Relaxed point defects in MgBe2S3 (Cc)

Each is one defect in a periodic cell, named by the atoms that it adds and removes. Nearby atoms may have rearranged, and its site needn't be the most stable one. Unless it was free, the lattice is the bulk crystal's, which may come from another functional.

Be in place of one S atom (Be17Mg8S23, charge +2), relaxed in r2SCAN:
48
Lattice="-5.0787 5.4885 5.8917 -5.0787 -5.4885 5.8917 7.4506 5.4885 5.8854" pbc="T T T"
Mg -0.987 -1.027 2.829
S -1.758 1.166 3.602
Be 0.322 1.307 4.247
Be -1.86 4.572 5.819
Be 4.376 4.611 5.816
Mg -5.037 -4.481 5.853
Be -5.024 -0.87 5.872
Mg -2.047 0.898 6.04
Be 1.307 2.801 5.981
S 0.384 0.995 6.415
S 0.162 4.445 6.381
S -3.085 -1.192 6.596
S -3.057 2.993 6.617
S 3.256 3.002 6.636
Be -6.254 -2.557 8.632
Be -2.887 2.693 8.692
Be -2.707 6.331 8.661
Be 3.23 6.424 8.728
Be -5.984 0.964 8.769
Be 3.354 2.849 8.79
Mg 0.28 4.565 8.794
Be 0.161 0.94 9.017
Mg -3.18 -1.362 9.06
S -3.978 1.066 9.348
S 2.193 1.157 9.34
S -0.832 6.669 9.35
S 2.255 8.066 9.547
S -0.739 -0.874 9.566
S -6.855 -0.846 9.57
S -7.182 2.545 9.586
S -0.94 2.609 9.559
S 2.577 4.655 9.608
S -3.785 4.784 9.566
Mg -3.831 1.077 11.734
Be -7.012 2.714 11.731
Be -0.786 2.73 11.733
Be -3.809 4.616 11.715
Mg -0.71 6.497 11.742
Be 2.38 8.185 11.7
S 1.304 9.9 12.247
S -1.837 4.434 12.304
S -7.814 0.896 12.494
S -4.997 3.048 12.484
S 1.233 2.992 12.457
S 1.568 6.417 12.524
S -1.543 0.925 12.562
Be -4.853 2.9 14.632
Mg -1.726 4.587 14.69

Be in place of one S atom (Be17Mg8S23, charge +4), loosely relaxed in r2SCAN:
48
Lattice="-5.0787 5.4885 5.8917 -5.0787 -5.4885 5.8917 7.4506 5.4885 5.8854" pbc="T T T"
Mg -0.867 -0.967 3.003
Be -0.915 2.815 3.061
S -2.034 1.101 3.516
S 1.073 2.54 3.708
Mg -1.591 1.446 5.798
Be -5.043 2.696 5.849
Be 1.296 2.699 5.926
Be -1.852 4.618 5.863
Be 4.426 4.592 5.917
Mg -4.927 -4.674 6.032
S 0.164 4.407 6.401
S 0.487 0.891 6.719
S -3.058 3.045 6.653
S 3.25 3.01 6.725
Be -2.997 2.918 8.744
Mg 0.148 4.721 8.733
Be -5.94 0.921 8.849
Be 0.302 0.867 8.807
Be 3.467 2.792 8.811
Be 3.45 6.593 8.756
Be -2.8 6.441 8.866
Mg -2.842 -0.926 9.19
S -3.918 1.179 9.394
S 2.326 1.131 9.498
S -0.85 6.712 9.486
S -6.821 -0.869 9.612
S -7.106 2.554 9.648
S -3.659 4.654 9.637
S 2.237 8.019 9.614
S -0.531 -0.849 9.656
S -0.694 2.591 9.651
S 2.473 4.521 9.726
Be 1.318 2.767 10.299
Be -6.702 2.337 11.645
Be 1.997 4.703 11.702
Mg -3.835 1.064 11.809
Be -0.818 2.683 11.815
Be -3.781 4.593 11.75
Mg -0.728 6.503 11.86
S -1.802 4.395 12.386
S 1.314 9.825 12.407
S 1.308 2.925 12.458
S -7.744 0.919 12.619
S -1.56 0.897 12.579
S -5.031 3.052 12.562
S 1.608 6.414 12.614
Be -4.839 2.854 14.723
Mg -1.652 4.463 14.757

Be in place of one S atom (Be17Mg8S23, charge -2), loosely relaxed in r2SCAN:
48
Lattice="-5.0787 5.4885 5.8917 -5.0787 -5.4885 5.8917 7.4506 5.4885 5.8854" pbc="T T T"
Mg -0.979 -0.948 2.847
S -2.028 1.135 3.523
S 1.094 2.559 3.592
Be -3.404 -1.295 5.789
Be 1.207 2.676 5.795
Be 4.403 4.591 5.77
Mg -4.57 -3.598 5.851
Mg -2.044 0.739 5.933
Be -1.883 4.463 5.923
Be -5.277 -0.86 6.327
S 6.409 4.527 6.344
S 0.136 4.307 6.532
S 0.345 0.917 6.635
S -3.073 2.884 6.639
S 3.205 2.987 6.612
Mg -3.075 -1.042 8.088
Be -6.073 -2.682 8.813
Be -5.984 0.905 8.804
Be 0.233 0.907 8.801
Be -2.95 2.773 8.771
Be 3.43 2.793 8.756
Be -2.848 6.342 8.77
Be 3.439 6.417 8.824
Mg 0.429 4.466 8.954
S -3.964 1.011 9.333
S 2.261 1.182 9.44
S -0.819 6.531 9.405
S -0.724 -0.895 9.49
S -7.093 2.486 9.531
S -0.928 2.549 9.611
S -3.776 4.572 9.606
S 2.219 8.008 9.598
S -6.86 -0.904 9.662
S 2.79 4.58 9.796
Mg -3.932 0.896 11.712
Be -7.058 2.694 11.708
Be -0.937 2.645 11.781
Be -3.937 4.569 11.764
Mg -0.875 6.431 11.784
Be 2.326 8.241 11.768
S -1.965 4.373 12.409
S -5.007 2.905 12.517
S -7.73 0.744 12.57
S -1.669 0.835 12.565
S 0.949 2.989 12.601
S 1.361 6.484 12.584
Be -4.882 2.817 14.667
Mg -1.735 4.555 14.831

Be in place of one S atom (Be17Mg8S23, charge -4), loosely relaxed in r2SCAN:
48
Lattice="-5.0787 5.4885 5.8917 -5.0787 -5.4885 5.8917 7.4506 5.4885 5.8854" pbc="T T T"
Mg -0.764 -0.537 3.039
S -2.418 1.252 3.297
Be 0.559 1.967 3.566
Mg -1.385 1.376 5.425
Be 1.057 2.451 5.525
Be -4.99 -0.846 5.82
Be -1.852 4.566 5.761
Be 4.402 4.56 5.898
S -2.984 -1.054 6.416
S 0.136 4.256 6.381
S 6.446 4.527 6.496
S -2.997 2.903 6.558
S 3.28 2.953 6.72
S 0.479 0.778 6.846
Mg -4.851 -4.174 6.867
Be -6.173 -2.557 8.668
Be -2.884 2.596 8.749
Be 3.119 6.46 8.696
Be -6.009 1.004 8.777
Be 3.401 2.819 8.843
Mg 0.211 4.444 8.756
Be -2.914 6.346 8.823
Mg -3.312 -1.57 8.877
Be 0.351 0.831 8.953
S -3.992 0.917 9.296
S -0.83 6.521 9.382
S -6.977 -0.762 9.533
S -0.9 2.462 9.548
S -7.054 2.721 9.544
S -3.614 4.335 9.628
S 2.464 4.631 9.563
S 2.103 8.113 9.578
S -0.739 -0.924 9.651
S 2.304 1.204 9.679
Mg -3.989 0.897 11.663
Be -7.008 2.74 11.689
Be -0.82 2.699 11.67
Be -3.83 4.524 11.764
Mg -0.771 6.475 11.761
Be 2.382 8.275 11.761
S 1.1 3.137 12.377
S -1.852 4.387 12.392
S -7.614 0.85 12.469
S -1.718 0.901 12.453
S -4.989 2.922 12.543
S 1.544 6.467 12.508
Be -4.954 2.831 14.728
Mg -1.828 4.653 14.802

Be in place of one S atom (Be17Mg8S23, charge +3, atomic moments summing to 0.3 μB), loosely relaxed in r2SCAN:
48
Lattice="-5.0787 5.4885 5.8917 -5.0787 -5.4885 5.8917 7.4506 5.4885 5.8854" pbc="T T T"
Mg -0.9 -0.927 2.993
Be -0.891 2.802 3.185
S -2.04 1.113 3.623
S 1.12 2.6 3.699
Be -5.035 2.71 5.865
Be 1.242 2.718 5.895
Be -1.823 4.589 5.867
Be 4.386 4.599 5.887
Mg -4.928 -4.657 6.036
Mg -1.978 0.901 6.032
S 0.171 4.429 6.431
S -3.028 3.005 6.621
S 0.377 0.918 6.681
S 3.231 3.004 6.716
Mg -2.845 -0.936 8.669
Be -3.089 2.935 8.693
Be -5.91 0.935 8.844
Be 0.292 0.877 8.787
Be 3.48 2.807 8.8
Mg 0.199 4.737 8.759
Be 3.468 6.581 8.786
Be -2.81 6.461 8.863
S -3.887 1.159 9.369
S 2.324 1.145 9.493
S -0.847 6.72 9.482
S -6.806 -0.852 9.624
S -0.601 -0.831 9.622
S -3.682 4.669 9.63
S 2.241 8.037 9.618
S -7.094 2.565 9.652
S -0.65 2.622 9.68
S 2.527 4.535 9.745
Be 1.344 2.804 10.342
Be -6.734 2.4 11.675
Mg -3.794 1.023 11.763
Be -0.788 2.715 11.83
Be -3.814 4.627 11.768
Be 2.289 4.695 11.812
Mg -0.714 6.509 11.854
S -1.815 4.42 12.395
S 1.296 9.842 12.39
S 1.359 2.947 12.487
S -7.738 0.908 12.614
S -1.534 0.922 12.598
S -4.992 3.018 12.556
S 1.605 6.421 12.609
Be -4.842 2.882 14.727
Mg -1.636 4.48 14.768

Be in place of one S atom (Be17Mg8S23, charge +1, atomic moments summing to 0.5 μB), relaxed in r2SCAN:
48
Lattice="-5.0787 5.4885 5.8917 -5.0787 -5.4885 5.8917 7.4506 5.4885 5.8854" pbc="T T T"
Mg -0.9 -0.998 2.865
S -1.811 1.193 3.506
Be 0.439 1.754 4.057
Be -1.897 4.562 5.833
Be 4.387 4.619 5.845
Mg -5.028 -4.473 5.874
Be -5.003 -0.853 5.871
Mg -1.947 0.884 5.946
Be 1.287 2.919 6.04
S 0.487 1.032 6.073
S 0.105 4.491 6.488
S -3.053 -1.171 6.576
S -3.037 2.915 6.578
S 3.253 3.036 6.675
Be -6.189 -2.473 8.66
Be -2.919 2.653 8.716
Be -2.908 6.25 8.704
Be -5.995 0.963 8.789
Be 3.356 2.878 8.82
Be 3.377 6.455 8.761
Mg 0.236 4.61 8.883
Mg -3.27 -1.443 9.036
Be 0.171 0.903 9.229
S 2.191 1.145 9.339
S -3.987 0.976 9.355
S -0.949 6.677 9.381
S -3.685 4.437 9.494
S -0.757 -0.901 9.591
S -6.929 -0.81 9.585
S -7.176 2.575 9.59
S -0.914 2.569 9.573
S 2.576 4.681 9.615
S 2.23 8.036 9.552
Be -3.773 4.549 11.59
Mg -3.844 1.063 11.736
Be -7.017 2.691 11.742
Be -0.762 2.728 11.737
Be 2.395 8.172 11.704
Mg -0.748 6.515 11.761
S -1.829 4.419 12.308
S 1.321 9.9 12.266
S -7.829 0.865 12.5
S -4.997 3.043 12.497
S 1.253 3.015 12.463
S 1.543 6.418 12.531
S -1.545 0.934 12.555
Be -4.894 2.857 14.649
Mg -1.77 4.557 14.695

Be in place of one S atom (Be17Mg8S23, charge -1, atomic moments summing to 0.4 μB), loosely relaxed in r2SCAN:
48
Lattice="-5.0787 5.4885 5.8917 -5.0787 -5.4885 5.8917 7.4506 5.4885 5.8854" pbc="T T T"
Mg -0.987 -0.966 2.936
S -2.023 1.145 3.524
S 1.092 2.571 3.619
Be -3.356 -1.249 5.787
Be 1.178 2.699 5.807
Be 4.328 4.597 5.779
Mg -4.998 -4.361 5.912
Mg -2.026 0.85 5.93
Be -1.896 4.549 5.91
Be -5.229 -0.741 6.259
S 6.353 4.481 6.397
S 0.115 4.35 6.527
S 0.339 0.902 6.626
S -3.079 2.944 6.633
S 3.173 3 6.648
Mg -3.051 -1.044 8.163
Be -6.037 -2.663 8.822
Be -5.982 0.916 8.808
Be 0.222 0.891 8.779
Be -2.933 2.798 8.776
Be 3.424 2.774 8.801
Be -2.858 6.377 8.772
Be 3.442 6.419 8.84
Mg 0.41 4.484 8.943
S -3.952 1.035 9.312
S 2.255 1.122 9.389
S -0.829 6.551 9.382
S -0.731 -0.9 9.495
S -6.851 -0.887 9.646
S -7.108 2.479 9.561
S -0.898 2.545 9.601
S -3.762 4.59 9.597
S 2.224 8.018 9.599
S 2.776 4.571 9.829
Mg -3.891 0.908 11.695
Be -7.005 2.723 11.724
Be -3.898 4.564 11.748
Be -0.84 2.659 11.767
Mg -0.887 6.472 11.76
Be 2.349 8.228 11.753
S -1.901 4.373 12.367
S -7.801 0.856 12.546
S -4.975 2.908 12.507
S -1.634 0.864 12.574
S 1.119 2.996 12.574
S 1.351 6.526 12.584
Be -4.879 2.818 14.659
Mg -1.696 4.52 14.759

Be in place of one S atom (Be17Mg8S23, charge -3, atomic moments summing to 0.4 μB), relaxed in r2SCAN:
48
Lattice="-5.0787 5.4885 5.8917 -5.0787 -5.4885 5.8917 7.4506 5.4885 5.8854" pbc="T T T"
Mg -0.882 -0.776 2.98
S -2.198 1.214 3.465
Be 0.732 2.076 3.512
Be 1.212 2.597 5.558
Be -1.828 4.533 5.743
Mg -1.885 0.958 5.832
Be 4.406 4.596 5.858
S 0.15 4.288 6.384
S -3.041 -1.135 6.451
S 6.441 4.547 6.458
S -3.046 2.936 6.598
S 0.382 0.855 6.672
S 3.248 2.974 6.659
Mg -4.828 -4.163 6.97
Be -6.067 -2.503 8.673
Be 0.291 0.876 8.839
Be -6.012 0.96 8.778
Be -2.935 2.675 8.777
Be 3.339 2.804 8.8
Mg 0.242 4.447 8.758
Be -2.833 6.35 8.754
Be 3.291 6.455 8.775
Mg -3.235 -1.455 8.96
S -4 0.965 9.327
S -0.787 6.529 9.357
S -6.972 -0.798 9.526
S -0.944 2.497 9.536
S -7.117 2.637 9.544
S -0.712 -0.906 9.604
S 2.232 1.204 9.562
S -3.678 4.436 9.604
S 2.506 4.637 9.567
S 2.175 8.102 9.574
Mg -3.936 0.922 11.708
Be -6.997 2.673 11.692
Be -0.827 2.714 11.667
Be -3.856 4.564 11.728
Be 2.399 4.623 11.702
Mg -0.776 6.481 11.732
Be 2.367 8.278 11.749
S -7.621 0.81 12.436
S 1.097 3.11 12.379
S -1.88 4.41 12.363
S -1.647 0.918 12.514
S -4.992 2.947 12.519
S 1.534 6.461 12.509
Be -4.91 2.828 14.701
Mg -1.825 4.665 14.775

One interstitial Be atom (Be33Mg16S48, charge +2), relaxed in r2SCAN:
97
Lattice="3.8927 0 -11.7803 -12.5292 0 0.0063 -6.2646 10.9771 0.0032" pbc="T T T"
Mg -2.322 1.069 -11.776
S -0.403 4.293 -11.198
S -6.647 4.366 -11.212
S -3.451 9.838 -11.223
S -9.689 9.884 -11.132
S -6.363 0.888 -10.999
S -0.057 0.861 -11.011
S -9.793 2.972 -11.04
S -3.558 2.968 -11.028
S -3.231 6.358 -11.021
S -9.591 6.488 -10.98
S -6.621 8.438 -11.031
S -12.669 8.43 -10.943
Be -10.687 8.217 -10.309
Be -0.161 0.932 -8.864
Be -9.614 2.836 -8.863
Be -3.369 2.854 -8.866
Be -6.475 8.308 -8.86
Be -6.474 0.932 -8.848
Mg -6.478 4.512 -8.817
Mg -0.237 4.514 -8.815
Be -9.553 6.358 -8.811
Be -3.333 6.429 -8.849
Be -12.812 8.343 -8.792
Mg -3.359 10.015 -8.817
Mg -9.518 10.181 -8.677
S 1.836 1.139 -8.289
S -7.574 6.61 -8.28
S -1.31 6.623 -8.28
S -4.481 1.181 -8.246
S -10.711 8.09 -8.174
S -7.624 2.539 -8.076
S -1.36 2.521 -8.091
S -10.462 4.624 -8.064
S -4.184 4.634 -8.072
S -4.48 8.026 -8.074
S -13.596 10.114 -8.039
S -7.243 10.102 -8.039
Mg -10.577 0.989 -5.889
Mg -4.318 1.021 -5.853
Be -7.473 2.676 -5.915
Be -1.2 2.675 -5.937
Be -10.554 4.586 -5.914
Be -4.299 4.59 -5.926
Mg -7.45 6.444 -5.888
Mg -13.731 6.471 -5.877
Be -4.332 8.171 -5.908
Be -13.706 10.076 -5.889
Be -7.385 10.098 -5.897
Be -10.554 8.211 -5.709
S -2.29 4.377 -5.365
S -8.561 4.376 -5.336
S -11.672 9.892 -5.328
S -5.395 9.875 -5.308
S -8.289 0.891 -5.103
S -2.018 0.892 -5.124
S -11.72 2.977 -5.147
S -5.469 2.986 -5.127
S -11.419 6.405 -5.129
S -5.161 6.382 -5.13
S -14.846 8.462 -5.113
S -8.556 8.46 -5.137
Be -8.405 0.932 -2.969
Be -2.134 0.92 -2.988
Be -11.577 2.822 -3.005
Be -5.32 2.826 -2.986
Mg -8.437 4.516 -2.955
Mg -2.184 4.502 -2.991
Be -11.52 6.422 -2.973
Be -5.277 6.376 -3.01
Be -14.707 8.321 -2.969
Be -8.463 8.318 -2.997
Mg -11.551 10.043 -2.938
Mg -5.287 10.039 -2.929
S -6.406 1.122 -2.366
S -0.135 1.135 -2.395
S -9.524 6.609 -2.393
S -3.269 6.607 -2.432
S -9.576 2.536 -2.195
S -3.309 2.527 -2.205
S -12.418 4.623 -2.203
S -6.146 4.607 -2.18
S -12.683 8.044 -2.182
S -6.442 8.018 -2.248
S -9.26 10.099 -2.178
S -15.518 10.103 -2.139
Be -6.644 8.085 -0.211
Be -3.161 2.644 -0.067
Be -9.44 2.667 -0.056
Be -12.474 4.422 -0.131
Be -6.281 4.549 -0.059
Mg -15.79 6.302 -0.098
Be -12.447 8.187 -0.087
Be -9.366 10.062 -0.051
Mg -12.546 0.975 -0.014
Mg -9.434 6.422 -0.013
Be -15.624 10.157 -0.045
